Relaxed structures: Fd-3m MgCu2(110) on Ia-3 In2O3(110)

2 cells of MgCu2(110) on 1 of In2O3(110), with [1-12] along [1-1-1]; the film is strained by +3.4% and +3.4% in the plane and −2.1% along its normal. The learned potential PET-MAD placed the film on the substrate, for up to three pairs of terminations. DFT then relaxed up to 6 Å on each side of the interface, with the rest of the substrate held and the rest of the film rigid, and the same atoms of each slab alone.

The interface (40 Cu, 48 In, 20 Mg and 72 O atoms), relaxed in r2SCAN+rVV10:
180
Lattice="8.7904 0 0 -2.9301 8.2877 0 0 0 46.08" pbc="T T F"
O 0.902 1.306 6.728
O 0.32 7.02 6.72
O 5.418 1.057 6.828
In 4.798 3.086 6.944
O 3.664 4.838 6.898
In 7.545 1.299 7.028
O 6.845 3.385 6.974
In 1.691 5.518 6.994
O 5 7.516 7.018
In -1.684 7.495 7.166
In 4.213 0.156 8.345
O 0.865 4.147 8.309
O 3.604 2.319 8.465
In 1.469 2.082 8.643
O 6.551 5.867 8.596
In 4.423 6.233 8.584
O 2.29 6.598 8.74
In -1.246 4.022 8.892
O 2.134 0.012 8.995
O -0.659 1.901 9.026
In 1.678 5.042 10.229
O 5.002 0.757 10.284
O 3.889 4.952 10.304
O 5.015 7.529 10.289
In 4.196 2.835 10.492
In -1.663 6.976 10.454
O 1.969 2.919 10.619
O 6.278 3.258 10.556
O -0.416 5.165 10.605
In 7.112 1.171 10.716
O -0.69 8.175 11.918
O 1.973 6.181 11.982
In 4.199 6.355 12.001
In 4.395 0 12.242
O -0.429 2.224 12.178
In -1.465 4.144 12.242
O 6.29 6.064 12.306
In 1.661 1.933 12.482
O 3.887 2.107 12.501
O 6.55 0.113 12.565
In -1.269 7.113 13.795
O 6.29 3.129 13.873
O -0.429 5.049 13.936
O 3.887 5.387 13.876
In 7.522 1.314 14.036
In 1.661 5.458 14.036
O 1.973 3.35 14.136
O 0.853 0.757 14.2
O 0.853 7.533 14.196
In 4.199 3.247 14.277
O 3.783 8.286 15.507
In 7.129 4.283 15.59
O -2.24 6.439 15.571
O 3.62 1.735 15.767
In 1.465 2.072 15.83
In 4.395 6.216 15.83
O -0.69 2.408 15.894
O 2.24 5.992 16.09
In 1.661 8.149 16.071
O 5.007 4.146 16.154
In 7.522 0.897 17.384
O 0.957 0.794 17.525
O 2.077 3.387 17.461
O -0.853 4.899 17.465
In 4.199 2.83 17.625
In -1.662 6.974 17.625
O 0.429 7.383 17.725
O 5.431 1.015 17.788
O 4.903 7.044 17.785
In 1.269 5.319 17.866
O 5.17 4.031 19.096
O 7.833 2.037 19.16
In 1.269 2.211 19.178
In 4.395 0 19.419
In -1.465 4.144 19.419
O 2.501 6.368 19.355
O 3.36 1.92 19.483
O 0.69 4.257 19.742
In 4.592 6.077 19.66
O -1.973 6.25 19.679
In 4.592 2.969 20.973
O 0.429 7.272 21.05
O 5.431 0.905 21.114
O 0.957 1.243 21.054
In 7.522 1.314 21.213
In 1.661 5.458 21.213
O 4.903 7.494 21.313
O 6.713 3.389 21.373
O 3.783 4.901 21.377
In -1.661 7.391 21.454
O 0.881 4.091 22.669
In 4.193 0.154 22.789
O 3.667 2.265 22.794
O 6.529 5.876 22.94
In 1.505 2.041 23.008
In 4.368 6.247 22.969
O 2.204 6.582 23.068
In -1.264 3.99 23.227
O 8.121 1.817 23.275
O -0.859 8.264 23.354
O 3.82 4.845 24.458
In 1.658 4.987 24.496
O 4.86 7.456 24.716
In -1.72 6.943 24.768
O 4.896 0.752 24.85
O 6.359 3.166 24.911
O -0.402 5.124 24.91
In 7.099 1.11 24.991
O 1.996 2.789 25.022
In 4.223 2.848 24.951
In 4.19 5.833 26.318
O 1.994 6.076 26.327
O 6.275 5.892 26.439
O -0.959 8.142 26.402
In -1.417 4.099 26.586
In 1.258 8.089 26.678
O -0.603 1.738 26.786
In 1.612 1.902 26.897
O 4.161 3.756 27.055
Cu 0.831 5.237 27.717
Cu 6.57 0.938 27.781
Mg -2.389 7.332 27.8
O 4.4 7.31 27.837
Cu 5.756 3.182 28.682
Mg 3.057 3.689 28.708
Mg -0.254 2.606 28.863
Cu 4.399 1.061 28.951
Cu -1.297 5.109 29.044
Mg 2.994 6.939 29.103
Cu 0.077 7.286 29.065
Cu 2.087 1.182 29.819
Cu 5.231 5.228 30.049
Cu 0.92 5.249 30.053
Cu 6.49 1.303 30.156
Mg -1.591 6.936 31.105
Cu -0.045 1.197 31.211
Mg 4.319 2.709 31.212
Cu 1.444 3.207 31.233
Cu 3.007 5.256 31.194
Mg 7.276 3.755 31.294
Cu 4.376 7.407 31.328
Mg 1.366 7.92 31.327
Cu 2.144 1.138 32.362
Cu 0.729 5.302 32.406
Cu 5.124 5.321 32.435
Cu 6.579 1.17 32.456
Cu 4.364 1.163 33.597
Mg -0.019 2.708 33.597
Cu 5.826 3.235 33.598
Mg 2.882 3.762 33.597
Cu -1.496 5.307 33.597
Mg 2.911 6.852 33.597
Cu -0.034 7.378 33.598
Mg 5.812 7.906 33.597
Cu 2.177 1.155 34.822
Cu 6.578 1.151 34.761
Cu 0.717 5.295 34.761
Cu 5.107 5.299 34.822
Mg 4.372 2.709 35.942
Mg 7.256 3.777 35.92
Mg -1.488 6.853 35.942
Mg 1.396 7.921 35.92
Cu -0.013 1.163 35.974
Cu 1.438 3.22 35.973
Cu 2.917 5.307 35.974
Cu 4.368 7.364 35.973
Cu 6.582 1.149 37.117
Cu 0.722 5.293 37.117
Cu 2.108 1.204 37.302
Cu 5.039 5.348 37.302
Cu 4.37 1.166 38.226
Cu 5.827 3.229 38.226
Cu -1.49 5.31 38.226
Cu -0.033 7.372 38.226
Mg -0.124 2.779 38.349
Mg 2.913 3.738 38.32
Mg 2.806 6.923 38.349
Mg 5.844 7.882 38.32
Cu 6.6 1.129 39.397
Cu 0.74 5.273 39.397

The strained slab of Fd-3m MgCu2(110) alone (40 Cu and 20 Mg atoms), relaxed in r2SCAN+rVV10:
60
Lattice="8.7904 0 0 -2.9301 8.2877 0 0 0 25.6" pbc="T T F"
Cu 6.549 1.183 7.005
Cu 0.689 5.327 7.005
Mg -0.147 2.812 8.084
Mg 2.886 3.776 8.131
Mg 2.783 6.956 8.084
Mg 5.815 7.92 8.131
Cu 4.335 1.195 8.209
Cu 5.802 3.27 8.208
Cu -1.525 5.338 8.209
Cu -0.057 7.413 8.208
Cu 2.085 1.234 9.152
Cu 5.015 5.378 9.152
Cu 6.575 1.169 9.27
Cu 0.715 5.312 9.269
Cu -0.047 1.202 10.465
Mg 4.341 2.747 10.49
Cu 1.404 3.255 10.465
Mg 7.245 3.801 10.505
Cu 2.883 5.346 10.465
Mg -1.52 6.891 10.49
Cu 4.334 7.399 10.465
Mg 1.384 7.945 10.505
Cu 2.147 1.191 11.606
Cu 6.537 1.194 11.614
Cu 0.677 5.338 11.614
Cu 5.077 5.335 11.606
Cu 4.336 1.197 12.81
Mg -0.047 2.742 12.81
Cu 5.799 3.269 12.81
Mg 2.854 3.796 12.81
Cu -1.524 5.341 12.81
Mg 2.883 6.886 12.81
Cu -0.062 7.412 12.81
Mg 5.785 7.94 12.81
Cu 2.149 1.189 14.035
Cu 6.55 1.185 13.974
Cu 0.69 5.329 13.974
Cu 5.079 5.333 14.035
Mg 7.228 3.811 15.133
Mg 1.368 7.955 15.133
Cu -0.041 1.197 15.187
Mg 4.344 2.743 15.154
Cu 1.41 3.254 15.186
Cu 2.889 5.341 15.187
Mg -1.516 6.887 15.154
Cu 4.34 7.398 15.186
Cu 6.554 1.183 16.329
Cu 0.694 5.327 16.329
Cu 2.081 1.238 16.514
Cu 5.011 5.382 16.514
Cu 4.342 1.2 17.438
Cu 5.799 3.263 17.439
Cu -1.518 5.344 17.438
Cu -0.061 7.406 17.439
Mg 2.886 3.772 17.533
Mg 5.816 7.915 17.533
Mg -0.152 2.813 17.562
Mg 2.778 6.957 17.562
Cu 6.572 1.163 18.61
Cu 0.712 5.307 18.61

The interface (40 Cu, 48 In, 20 Mg and 72 O atoms), relaxed in r2SCAN+rVV10:
180
Lattice="8.7904 0 0 -2.9301 8.2877 0 0 0 46.08" pbc="T T F"
O 5.238 4.043 6.604
O 7.971 2.082 6.662
O 3.271 1.745 6.834
O 2.665 6.654 6.833
In 1.256 2.319 6.902
In -1.455 4.167 7.024
In 1.458 8.286 7.016
O 0.714 4.318 7.116
O -2.014 6.248 7.136
In 4.649 6.015 7.193
In 4.574 2.972 8.345
O 0.418 7.234 8.53
O 5.415 0.959 8.589
O 0.979 1.196 8.625
In 1.666 5.467 8.605
In 7.533 1.316 8.679
O 3.728 4.884 8.835
O 4.901 7.501 8.828
O 6.699 3.355 8.911
In -1.678 7.342 8.926
O 0.862 4.142 10.125
O 3.621 2.295 10.185
In 4.191 0.141 10.262
O 6.532 5.861 10.429
In 1.471 2.06 10.523
In 4.378 6.213 10.489
O 2.234 6.554 10.524
In -1.255 3.996 10.738
O 8.112 1.843 10.757
O -0.832 8.263 10.81
In 1.661 5.041 12.03
O 5.007 0.755 12.111
O 5.007 7.531 12.107
O 3.887 4.938 12.171
In 4.199 2.83 12.271
In -1.662 6.974 12.271
O 1.973 2.9 12.431
O 6.29 3.239 12.37
O -0.429 5.159 12.434
In 7.129 1.175 12.511
O -0.69 8.175 13.742
O 1.973 6.181 13.806
In 4.199 6.355 13.824
O -0.429 2.224 14.001
In 4.395 0 14.065
In -1.465 4.144 14.065
O 6.29 6.064 14.129
In 1.661 1.933 14.306
O 3.887 2.107 14.325
O 6.55 0.113 14.388
In -1.269 7.113 15.619
O 6.29 3.129 15.696
O 3.887 5.387 15.7
O -0.429 5.049 15.76
In 7.522 1.314 15.859
In 1.661 5.458 15.859
O 0.853 0.757 16.023
O 1.973 3.35 15.959
O 0.853 7.533 16.019
In 4.199 3.247 16.1
O 3.783 8.286 17.33
In 7.129 4.283 17.413
O -2.24 6.439 17.394
O 3.62 1.735 17.59
In 1.465 2.072 17.654
O -0.69 2.408 17.718
In 4.395 6.216 17.654
O 2.24 5.992 17.913
In 1.661 8.149 17.894
O 5.007 4.146 17.977
In 7.522 0.897 19.207
O 0.957 0.794 19.348
O 2.077 3.387 19.285
O -0.853 4.899 19.288
In 4.199 2.83 19.448
In -1.662 6.974 19.448
O 0.429 7.383 19.548
O 5.431 1.015 19.612
O 4.903 7.044 19.608
In 1.269 5.319 19.689
O 5.17 4.031 20.919
O 7.833 2.037 20.983
In 1.269 2.211 21.002
In 4.395 0 21.242
In -1.465 4.144 21.242
O 2.501 6.368 21.179
O 3.36 1.92 21.306
In 4.592 6.077 21.483
O -1.973 6.25 21.502
O 0.69 4.257 21.566
In 4.592 2.965 22.764
O 5.447 0.931 22.903
O 0.936 1.297 22.933
O 0.428 7.263 22.854
In 7.528 1.322 23.029
In 1.668 5.439 23.042
O 6.738 3.395 23.218
O 3.777 4.88 23.151
In -1.658 7.413 23.248
O 4.915 7.499 23.15
In 4.213 0.146 24.521
O 3.566 2.249 24.503
O 0.94 4.167 24.724
O 6.609 5.884 24.752
In 4.416 6.148 24.766
O 2.268 6.603 24.82
In 1.444 2.045 24.959
In -1.175 4.063 25.028
O -0.845 8.275 25.112
O 8.034 1.866 25.157
O 3.744 4.748 26.23
O 5.148 0.82 26.372
In 4.108 2.719 26.52
In 1.667 5.307 26.512
O 4.997 7.139 26.594
In -1.632 7.101 26.659
In 7.276 0.873 26.901
O -0.72 5.061 26.957
O 2.138 2.227 27.104
Cu 1.77 7.748 27.775
Cu 7.569 3.392 27.892
O 5.486 3.55 27.893
Mg 4.719 5.418 27.853
Mg 2.319 0.953 28.66
Cu 1.146 3.452 28.816
Mg -0.32 5.926 28.884
Cu 2.349 5.717 29.085
Cu -0.451 1.456 29.179
Mg 5.565 2.129 29.226
Cu 3.905 7.746 29.196
Cu -2.54 7.594 29.991
Cu 3.237 3.643 30.125
Cu 1.671 7.848 30.119
Cu -0.893 3.558 30.265
Mg 4.139 6.041 31.209
Cu 3.967 1.544 31.295
Mg 1.16 1.937 31.302
Cu -1.774 5.599 31.313
Cu -0.395 7.677 31.326
Cu 5.535 3.554 31.427
Mg 1.128 5.086 31.366
Mg 6.999 0.871 31.451
Cu 3.308 3.561 32.527
Cu -2.57 7.639 32.48
Cu 1.823 7.7 32.492
Cu -1.091 3.545 32.559
Mg 2.585 0.927 33.697
Cu -0.359 1.458 33.697
Mg 5.489 1.984 33.697
Cu 1.107 3.527 33.697
Mg 5.515 5.071 33.697
Cu 2.571 5.602 33.697
Mg -0.371 6.128 33.697
Cu 4.037 7.671 33.697
Cu -1.108 3.541 34.861
Cu 3.293 3.537 34.922
Cu -2.568 7.681 34.922
Cu 1.822 7.685 34.861
Mg 7.002 0.912 36.02
Mg 1.096 1.981 36.041
Mg 1.141 5.056 36.02
Mg 4.026 6.125 36.041
Cu 4.03 1.474 36.074
Cu 5.486 3.528 36.073
Cu -1.83 5.618 36.074
Cu -0.375 7.672 36.073
Cu -1.111 3.544 37.216
Cu 1.819 7.688 37.216
Cu 3.362 3.489 37.401
Cu -2.498 7.633 37.401
Cu -0.358 1.464 38.325
Cu 1.101 3.526 38.326
Cu 2.572 5.608 38.325
Cu 4.031 7.669 38.326
Mg 2.552 0.948 38.42
Mg 5.591 1.909 38.449
Mg 5.482 5.092 38.42
Mg -0.269 6.052 38.449
Cu -1.136 3.554 39.497
Cu 1.794 7.698 39.497

The interface (40 Cu, 48 In, 20 Mg and 72 O atoms), relaxed in r2SCAN+rVV10:
180
Lattice="8.7904 0 0 -2.9301 8.2877 0 0 0 46.08" pbc="T T F"
O 7.971 2.082 6.944
O 5.238 4.043 6.886
O 3.271 1.745 7.116
O 2.665 6.654 7.115
In 1.256 2.319 7.184
In -1.455 4.167 7.305
In 1.458 8.286 7.298
O 0.714 4.318 7.397
O -2.014 6.248 7.418
In 4.649 6.015 7.475
In 4.574 2.972 8.627
O 0.418 7.234 8.812
O 5.415 0.959 8.871
O 0.979 1.196 8.907
In 1.666 5.467 8.887
In 7.533 1.316 8.961
O 3.728 4.884 9.116
O 4.901 7.501 9.11
O 6.699 3.355 9.192
In -1.678 7.342 9.208
O 0.862 4.142 10.407
In 4.191 0.141 10.544
O 3.621 2.295 10.467
O 6.532 5.861 10.711
In 1.471 2.06 10.805
In 4.378 6.213 10.77
O 2.234 6.554 10.806
O 8.112 1.843 11.039
In -1.255 3.996 11.02
O -0.832 8.263 11.091
In 1.661 5.041 12.312
O 5.007 0.755 12.393
O 5.007 7.531 12.389
O 3.887 4.938 12.453
In 4.199 2.83 12.553
In -1.662 6.974 12.553
O 1.973 2.9 12.712
O 6.29 3.239 12.652
O -0.429 5.159 12.716
In 7.129 1.175 12.793
O -0.69 8.175 14.024
O 1.973 6.181 14.087
In 4.199 6.355 14.106
In 4.395 0 14.347
O -0.429 2.224 14.283
In -1.465 4.144 14.347
O 6.29 6.064 14.411
In 1.661 1.933 14.588
O 3.887 2.107 14.606
O 6.55 0.113 14.67
In -1.269 7.113 15.901
O 6.29 3.129 15.978
O -0.429 5.049 16.041
O 3.887 5.387 15.981
In 7.522 1.314 16.141
In 1.661 5.458 16.141
O 1.973 3.35 16.241
O 0.853 0.757 16.305
O 0.853 7.533 16.301
In 4.199 3.247 16.382
O 3.783 8.286 17.612
In 7.129 4.283 17.695
O -2.24 6.439 17.676
O 3.62 1.735 17.872
In 1.465 2.072 17.936
In 4.395 6.216 17.936
O -0.69 2.408 17.999
O 2.24 5.992 18.195
In 1.661 8.149 18.176
O 5.007 4.146 18.259
In 7.522 0.897 19.489
O 0.957 0.794 19.63
O 2.077 3.387 19.566
O -0.853 4.899 19.57
In 4.199 2.83 19.73
In -1.662 6.974 19.73
O 0.429 7.383 19.83
O 5.431 1.015 19.893
O 4.903 7.044 19.89
In 1.269 5.319 19.97
O 5.17 4.031 21.201
O 7.833 2.037 21.265
In 1.269 2.211 21.284
In 4.395 0 21.524
In -1.465 4.144 21.524
O 2.501 6.368 21.46
O 3.36 1.92 21.588
O 0.69 4.257 21.848
In 4.592 6.077 21.765
O -1.973 6.25 21.784
O 0.94 1.218 23.141
In 4.619 2.984 23.055
O 0.432 7.253 23.145
O 5.44 0.926 23.18
In 7.522 1.306 23.29
In 1.674 5.419 23.334
O 6.727 3.408 23.493
O 3.813 4.905 23.501
In -1.668 7.388 23.548
O 4.912 7.467 23.483
O 0.858 4.074 24.689
In 4.177 0.161 24.779
O 3.566 2.281 24.777
In 1.445 2.09 25.092
O 6.591 5.877 25.146
O 2.279 6.621 25.133
In 4.399 6.145 25.166
O 8.085 1.856 25.335
In -1.148 4.037 25.363
O -0.878 8.274 25.404
O 5.096 0.783 26.616
In 4.079 2.661 26.802
O 3.632 4.809 26.854
In -1.734 6.992 26.897
O 4.893 7.448 26.898
O 6.12 3.571 26.961
In 7.149 1.341 27.061
In 1.826 6.001 27.073
O 0.078 4.581 27.216
O 2.006 2.177 27.261
Mg 1.25 3.543 28.435
Mg 4.912 4.785 28.364
Cu 4.605 0.168 28.634
Mg 1.798 0.823 28.701
Cu -1.309 4.271 28.66
Cu -0.004 6.603 28.811
Mg 4.497 7.643 28.858
Cu 5.931 2.289 29.058
Cu -0.617 2.006 29.682
Cu 2.242 6.336 29.739
Cu 3.748 2.251 29.837
Cu -2.139 6.343 29.757
Cu 2.934 4.28 30.946
Cu 0.115 0.107 31.04
Cu 1.506 2.232 30.96
Mg 0.068 4.785 30.986
Cu 4.455 6.266 30.985
Mg 5.892 0.637 31.079
Mg 5.959 3.862 31.059
Mg 0.1 7.919 31.078
Cu -0.691 2.205 32.136
Cu 3.681 2.221 32.205
Cu 2.263 6.349 32.164
Cu -2.142 6.352 32.181
Cu 4.448 0.139 33.371
Mg 1.503 0.666 33.371
Cu 5.915 2.211 33.37
Mg 1.532 3.756 33.37
Cu -1.413 4.283 33.371
Mg 4.434 4.81 33.371
Cu 0.055 6.355 33.37
Mg 4.462 7.9 33.37
Cu -0.676 2.21 34.557
Cu 3.714 2.213 34.555
Cu -2.146 6.357 34.555
Cu 2.254 6.354 34.557
Cu 0.054 0.141 35.746
Mg 5.896 0.667 35.736
Cu 1.521 2.212 35.746
Mg 5.93 3.752 35.735
Cu 2.984 4.285 35.746
Mg 0.036 4.81 35.736
Cu 4.451 6.356 35.746
Mg 0.069 7.896 35.735
Cu -0.667 2.207 36.933
Cu 3.71 2.22 36.931
Cu -2.151 6.364 36.931
Cu 2.263 6.35 36.933
Cu 4.448 0.141 38.102
Cu 5.915 2.211 38.103
Cu -1.412 4.284 38.102
Cu 0.054 6.355 38.103
Mg 1.549 0.633 38.195
Mg 1.486 3.788 38.196
Mg 4.48 4.776 38.195
Mg 4.416 7.932 38.196
Cu -0.627 2.172 39.224
Cu 3.655 2.251 39.219
Cu 2.303 6.316 39.224
Cu -2.205 6.395 39.219

The strained slab of Fd-3m MgCu2(110) alone (40 Cu and 20 Mg atoms), relaxed in r2SCAN+rVV10:
60
Lattice="8.7904 0 0 -2.9301 8.2877 0 0 0 24" pbc="T T F"
Mg 1.615 0.583 6.782
Mg 1.446 3.811 6.78
Mg 4.544 4.728 6.781
Mg 4.375 7.955 6.781
Cu 4.46 0.126 6.896
Cu 5.927 2.196 6.895
Cu -1.399 4.268 6.895
Cu 0.065 6.34 6.895
Cu -0.577 2.134 7.721
Cu 3.64 2.262 7.719
Cu 2.351 6.279 7.722
Cu -2.222 6.403 7.72
Cu 0.066 0.125 9.036
Cu 1.532 2.197 9.035
Cu 2.994 4.269 9.035
Cu 4.462 6.34 9.036
Mg 5.901 0.659 9.12
Mg 5.949 3.734 9.119
Mg 0.042 4.802 9.119
Mg 0.089 7.876 9.12
Cu -0.671 2.2 10.172
Cu 3.735 2.194 10.171
Cu -2.125 6.336 10.171
Cu 2.26 6.344 10.172
Cu 4.461 0.125 11.387
Mg 1.516 0.652 11.387
Cu 5.929 2.197 11.386
Mg 1.545 3.742 11.386
Cu -1.4 4.269 11.387
Mg 4.447 4.796 11.387
Cu 0.068 6.341 11.386
Mg 4.475 7.886 11.386
Cu -0.663 2.196 12.573
Cu 3.727 2.199 12.571
Cu -2.133 6.343 12.571
Cu 2.267 6.34 12.573
Cu 0.067 0.127 13.762
Mg 5.909 0.653 13.752
Cu 1.534 2.198 13.762
Mg 5.943 3.738 13.751
Cu 2.997 4.271 13.762
Mg 0.049 4.796 13.752
Cu 4.464 6.342 13.762
Mg 0.083 7.882 13.751
Cu -0.654 2.193 14.949
Cu 3.723 2.206 14.947
Cu 2.276 6.336 14.949
Cu -2.138 6.35 14.947
Cu 4.462 0.127 16.118
Cu 5.928 2.197 16.119
Cu -1.399 4.27 16.118
Cu 0.068 6.341 16.119
Mg 1.563 0.619 16.211
Mg 1.499 3.774 16.212
Mg 4.493 4.762 16.211
Mg 4.429 7.918 16.212
Cu -0.614 2.158 17.24
Cu 3.669 2.237 17.235
Cu 2.316 6.302 17.24
Cu -2.192 6.381 17.235
